Crystal record: IrHgS4 (P2/m)

This crystal was modelled from IrAuS4 (P2/m; itself a constructed crystal) by replacing Au by Hg.

r2SCAN: meta-GGA DFT (our DFT code), gave the structure
PBEsol: plane-wave DFT (our DFT code), relaxed for itself
r2SCAN+D3(BJ)-ATM+SOC: meta-GGA DFT (our DFT code), relaxed for itself

Computing times, on virtual CPUs of a shared AMD EPYC server
Method | k-points | One run
r2SCAN (our DFT code) | 8×10×5 | 85 s on 1 CPU
r2SCAN (VASP) | 8×10×5 | not given
PBEsol (our DFT code) | 8×10×5 | 50 s on 1 CPU
M11-L (VASP) | 8×10×5 | not given
r2SCAN+D3(BJ)-ATM+SOC (our DFT code) | 8×10×5 | 96 s on 2 CPUs
One run is the wall time to compute the 6-atom cell from scratch, at fixed geometry with those k-points, plus any analysis of its bands, orbitals and charges, which differs between methods.

The formation energy's elemental references include the S8 molecule. The density of states is a broadened average over interpolated bands, and can be 20% or more from the value at the Fermi level itself.

Property | Method and value
Formation energy (eV/atom) | r2SCAN gives −0.257, PBEsol gives −0.246, r2SCAN+D3(BJ)-ATM+SOC gives −0.333
Volume per atom (Å³) | r2SCAN gives 19.68, PBEsol gives 18.92, r2SCAN+D3(BJ)-ATM+SOC gives 19.33
Bulk modulus (GPa) | r2SCAN gives 63, PBEsol gives 60
Density of states at E_F (states/eV per atom) | r2SCAN gives 0.44, PBEsol gives 0.45, r2SCAN+D3(BJ)-ATM+SOC gives 0.45
Shear modulus (GPa) | r2SCAN gives 26, PBEsol gives 31
Debye temperature from elasticity (K) | r2SCAN gives 233, PBEsol gives 252

It has no band gap in r2SCAN, and the states at the Fermi level are mainly S p.

At 0 K, PBEsol finds no imaginary vibration at the zone centre.

data_IrHgS4
_symmetry_space_group_name_H-M 'P2/m'
_symmetry_Int_Tables_number 10
_cell_length_a 4.503
_cell_length_b 3.645
_cell_length_c 7.24
_cell_angle_alpha 90
_cell_angle_beta 96.45
_cell_angle_gamma 90
loop_
_atom_site_label
_atom_site_fract_x
_atom_site_fract_y
_atom_site_fract_z
S1 0.296 0 0.4126
S2 0.7746 0.5 0.1912
Ir1 0 0.5 0.5
Hg1 0 0 0